Relaxed surfaces of AuPdPbP2 (Cmcm)

Miller indices refer to the conventional cell with roughly a = 3.2 Å, b = 11.2 Å, c = 11.2 Å. A slab's termination, or an adsorbate's site, needn't be the most stable one. Unless it was free, the lattice is the bulk crystal's, which may come from another functional.

A (110) slab (6 Au, 12 P, 6 Pb and 6 Pd atoms), relaxed in r2SCAN with the first 12 atoms held:
30
Lattice="5.7617 0 0 0 11.4089 0 0 0 23.6197" pbc="T T F"
Pb 4.113 2.852 10.17
Pb 4.657 8.557 10.33
Pd 1.601 8.557 11.126
P 1.74 6.256 11.167
P 1.74 10.858 11.167
Au 3.926 0 11.81
Au 3.926 5.704 11.81
P 0.351 0.551 12.453
Pd 0.489 2.852 12.494
P 0.351 5.153 12.453
Pb 3.196 2.852 13.29
Pb 3.739 8.557 13.45
Pb 0.389 8.557 7.403
P 2.549 6.205 7.829
P 2.549 10.908 7.829
Pd 2.926 8.557 8.337
Au 4.723 5.918 8.764
Au 4.723 11.195 8.764
P 1.206 0.475 9.289
P 1.206 5.229 9.289
Pd 1.287 2.852 9.596
Pd 0.804 8.557 14.023
P 0.885 6.18 14.331
P 0.885 10.934 14.331
Au 3.129 0.214 14.856
Au 3.129 5.491 14.856
Pd 4.927 2.852 15.283
P 5.304 0.501 15.79
P 5.304 5.204 15.79
Pb 1.702 2.852 16.216

A (110) slab (6 Au, 12 P, 6 Pb and 6 Pd atoms), relaxed in r2SCAN with the first 16 atoms held:
30
Lattice="5.7617 0 0 0 11.4089 0 0 0 23.6197" pbc="T T F"
Pb 0.389 8.557 6.153
P 2.549 6.205 6.579
P 2.549 10.908 6.579
Pd 2.926 8.557 7.087
Au 4.723 5.918 7.514
Au 4.723 11.195 7.514
P 1.206 0.475 8.039
P 1.206 5.229 8.039
Pd 1.287 2.852 8.346
Pb 4.113 2.852 8.92
Pb 4.657 8.557 9.08
P 1.74 6.256 9.917
Pd 1.601 8.557 9.876
P 1.74 10.858 9.917
Au 3.926 0 10.56
Au 3.926 5.704 10.56
Pd 0.261 2.852 11.147
P 0.347 0.502 11.236
P 0.347 5.203 11.236
Pb 2.843 2.852 11.845
Pb 3.752 8.557 12.463
Pd 0.805 8.557 12.83
P 0.897 6.173 13.122
P 0.897 10.94 13.122
Au 3.125 0.292 13.575
Au 3.125 5.412 13.575
Pd 4.721 2.852 13.796
P 5.295 0.597 14.513
P 5.295 5.107 14.513
Pb 1.457 2.852 14.982

A (110) slab with H added as an adsorbate (12 Au, 1 H, 24 P, 12 Pb and 12 Pd atoms), relaxed in r2SCAN with the first 32 atoms held:
61
Lattice="-11.5235 0 0 -5.7617 -11.4089 0 0 0 23.6197" pbc="T T F"
Pb -11.135 -2.852 6.153
Pb -5.373 -2.852 6.153
P -8.975 -5.204 6.579
P -3.213 -5.204 6.579
P -8.975 -0.501 6.579
P -3.213 -0.501 6.579
Pd -8.598 -2.852 7.087
Pd -2.836 -2.852 7.087
Au -12.562 -5.491 7.514
Au -6.8 -5.491 7.514
Au -6.8 -0.214 7.514
Au -1.038 -0.214 7.514
P -16.079 -10.934 8.039
P -10.318 -10.934 8.039
P -10.318 -6.18 8.039
P -4.556 -6.18 8.039
Pd -10.237 -8.557 8.346
Pd -4.475 -8.557 8.346
Pb -13.172 -8.557 8.92
Pb -7.41 -8.557 8.92
Pb -12.628 -2.852 9.08
Pb -6.867 -2.852 9.08
P -9.784 -5.153 9.917
P -4.022 -5.153 9.917
Pd -9.922 -2.852 9.876
Pd -4.16 -2.852 9.876
P -9.784 -0.551 9.917
P -4.022 -0.551 9.917
Au -13.359 -5.704 10.56
Au -7.597 -5.704 10.56
Au -7.597 0 10.56
Au -1.836 0 10.56
P -16.929 -10.874 11.218
P -11.188 -10.915 11.242
Pd -11.331 -8.558 11.221
Pd -5.301 -8.552 11.188
P -11.179 -6.197 11.248
P -5.404 -6.237 11.222
Pb -8.714 -8.578 11.719
Pb -14.212 -8.492 12.138
Pb -7.767 -3.133 12.421
Pb -2.018 -2.759 12.432
Pd -4.981 -2.899 12.78
Pd -10.763 -2.844 12.793
P -10.648 -5.195 13.117
P -4.926 -5.224 13.097
P -4.85 -0.557 13.092
P -10.75 -0.513 13.087
Au -8.437 -11.125 13.584
Au -8.426 -5.963 13.575
Au -14.197 -5.746 13.591
Au -8.515 -0.035 13.597
Pd -6.865 -8.55 13.717
Pd -12.036 -8.518 14.076
P -12.113 -10.857 14.281
P -6.27 -10.82 14.515
P -6.248 -6.291 14.507
P -12.07 -6.193 14.468
Pb -9.488 -8.436 14.929
Pb -4.438 -8.582 14.998
H -11.855 -11.399 15.565

A (110) slab (12 Au, 24 P, 12 Pb and 12 Pd atoms), relaxed in r2SCAN with the first 32 atoms held:
60
Lattice="-11.5235 0 0 -5.7617 -11.4089 0 0 0 23.6197" pbc="T T F"
Pb -11.135 -2.852 6.153
Pb -5.373 -2.852 6.153
P -8.975 -5.204 6.579
P -3.213 -5.204 6.579
P -8.975 -0.501 6.579
P -3.213 -0.501 6.579
Pd -8.598 -2.852 7.087
Pd -2.836 -2.852 7.087
Au -12.562 -5.491 7.514
Au -6.8 -5.491 7.514
Au -6.8 -0.214 7.514
Au -1.038 -0.214 7.514
P -16.079 -10.934 8.039
P -10.318 -10.934 8.039
P -10.318 -6.18 8.039
P -4.556 -6.18 8.039
Pd -10.237 -8.557 8.346
Pd -4.475 -8.557 8.346
Pb -13.172 -8.557 8.92
Pb -7.41 -8.557 8.92
Pb -12.628 -2.852 9.08
Pb -6.867 -2.852 9.08
P -9.784 -5.153 9.917
P -4.022 -5.153 9.917
Pd -9.922 -2.852 9.876
Pd -4.16 -2.852 9.876
P -9.784 -0.551 9.917
P -4.022 -0.551 9.917
Au -13.359 -5.704 10.56
Au -7.597 -5.704 10.56
Au -7.597 0 10.56
Au -1.836 0 10.56
Pd -5.504 -8.559 11.147
P -16.94 -10.913 11.238
P -11.178 -10.912 11.237
Pd -11.254 -8.559 11.151
P -11.176 -6.208 11.234
P -5.415 -6.207 11.235
Pb -14.438 -8.553 11.832
Pb -8.668 -8.559 11.854
Pb -7.752 -2.997 12.444
Pb -1.991 -2.921 12.445
Pd -10.703 -2.861 12.829
Pd -4.946 -2.864 12.83
P -10.617 -5.247 13.123
P -4.852 -5.247 13.124
P -10.612 -0.474 13.122
P -4.855 -0.474 13.122
Au -14.158 -11.092 13.579
Au -8.392 -11.117 13.576
Au -14.149 -6.005 13.577
Au -8.384 -5.995 13.575
Pd -12.565 -8.559 13.79
Pd -6.793 -8.561 13.807
P -11.983 -10.816 14.516
P -6.221 -10.828 14.516
P -11.982 -6.314 14.513
P -6.219 -6.309 14.514
Pb -15.813 -8.605 14.975
Pb -10.076 -8.594 14.991

A (110) slab with CO added as an adsorbate (12 Au, 1 C, 1 O, 24 P, 12 Pb and 12 Pd atoms), relaxed in r2SCAN with the first 32 atoms held:
62
Lattice="-11.5235 0 0 -5.7617 -11.4089 0 0 0 23.6197" pbc="T T F"
Pb -11.135 -2.852 6.153
Pb -5.373 -2.852 6.153
P -8.975 -5.204 6.579
P -3.213 -5.204 6.579
P -8.975 -0.501 6.579
P -3.213 -0.501 6.579
Pd -8.598 -2.852 7.087
Pd -2.836 -2.852 7.087
Au -12.562 -5.491 7.514
Au -6.8 -5.491 7.514
Au -6.8 -0.214 7.514
Au -1.038 -0.214 7.514
P -16.079 -10.934 8.039
P -10.318 -10.934 8.039
P -10.318 -6.18 8.039
P -4.556 -6.18 8.039
Pd -10.237 -8.557 8.346
Pd -4.475 -8.557 8.346
Pb -13.172 -8.557 8.92
Pb -7.41 -8.557 8.92
Pb -12.628 -2.852 9.08
Pb -6.867 -2.852 9.08
P -9.784 -5.153 9.917
P -4.022 -5.153 9.917
Pd -9.922 -2.852 9.876
Pd -4.16 -2.852 9.876
P -9.784 -0.551 9.917
P -4.022 -0.551 9.917
Au -13.359 -5.704 10.56
Au -7.597 -5.704 10.56
Au -7.597 0 10.56
Au -1.836 0 10.56
Pd -11.268 -8.578 11.1
Pd -5.496 -8.535 11.1
P -16.939 -10.88 11.209
P -11.176 -6.232 11.211
P -5.414 -6.191 11.25
P -11.173 -10.921 11.25
Pb -8.699 -8.588 11.882
Pb -14.456 -8.526 11.884
Pb -2.296 -2.876 12.211
Pb -7.775 -2.756 12.277
Pd -10.68 -2.85 12.933
Pd -5.001 -2.848 12.896
P -10.538 -5.349 13.107
P -4.841 -5.24 13.148
P -10.546 -0.354 13.106
P -4.833 -0.458 13.15
Au -8.359 -11.095 13.578
Au -14.095 -11.022 13.581
Au -8.336 -6.112 13.586
Au -14.123 -6.005 13.574
Pd -6.738 -8.566 13.768
Pd -12.514 -8.546 13.777
P -6.181 -10.787 14.523
P -11.945 -6.317 14.522
P -11.934 -10.783 14.552
P -6.168 -6.332 14.554
C -11.257 -2.853 14.78
Pb -15.82 -8.549 15.073
Pb -10.069 -8.543 15.072
O -11.417 -2.851 15.905

A (110) slab with CO added as an adsorbate (12 Au, 1 C, 1 O, 24 P, 12 Pb and 12 Pd atoms), relaxed in r2SCAN with the first 32 atoms held:
62
Lattice="-11.5235 0 0 -5.7617 -11.4089 0 0 0 23.6197" pbc="T T F"
Pb -11.135 -2.852 6.153
Pb -5.373 -2.852 6.153
P -8.975 -5.204 6.579
P -3.213 -5.204 6.579
P -8.975 -0.501 6.579
P -3.213 -0.501 6.579
Pd -8.598 -2.852 7.087
Pd -2.836 -2.852 7.087
Au -12.562 -5.491 7.514
Au -6.8 -5.491 7.514
Au -6.8 -0.214 7.514
Au -1.038 -0.214 7.514
P -16.079 -10.934 8.039
P -10.318 -10.934 8.039
P -10.318 -6.18 8.039
P -4.556 -6.18 8.039
Pd -10.237 -8.557 8.346
Pd -4.475 -8.557 8.346
Pb -13.172 -8.557 8.92
Pb -7.41 -8.557 8.92
Pb -12.628 -2.852 9.08
Pb -6.867 -2.852 9.08
P -9.784 -5.153 9.917
P -4.022 -5.153 9.917
Pd -9.922 -2.852 9.876
Pd -4.16 -2.852 9.876
P -9.784 -0.551 9.917
P -4.022 -0.551 9.917
Au -13.359 -5.704 10.56
Au -7.597 -5.704 10.56
Au -7.597 0 10.56
Au -1.836 0 10.56
Pd -5.504 -8.538 11.09
P -16.941 -10.893 11.231
P -11.148 -10.89 11.246
Pd -11.097 -8.572 11.175
P -11.171 -6.247 11.22
P -5.425 -6.198 11.245
Pb -14.482 -8.498 11.911
Pb -8.467 -8.56 12.054
Pb -1.97 -2.923 12.301
Pb -7.681 -2.662 12.344
Pd -10.745 -2.875 12.799
Pd -4.846 -2.82 12.785
P -10.725 -5.225 13.105
P -4.776 -5.169 13.099
P -10.631 -0.501 13.09
P -4.805 -0.466 13.124
Au -14.101 -11.261 13.467
Au -14.176 -6.065 13.65
Au -8.497 -5.792 13.586
Au -8.364 -11.136 13.652
Pd -12.591 -8.628 13.805
Pd -5.985 -8.369 13.858
P -11.98 -10.871 14.499
P -6.162 -10.725 14.466
P -6.347 -5.767 14.52
P -12.014 -6.32 14.555
Pb -10.109 -8.392 14.948
Pb -15.286 -9.493 15.35
C -5.943 -7.343 15.52
O -5.817 -7.534 16.678
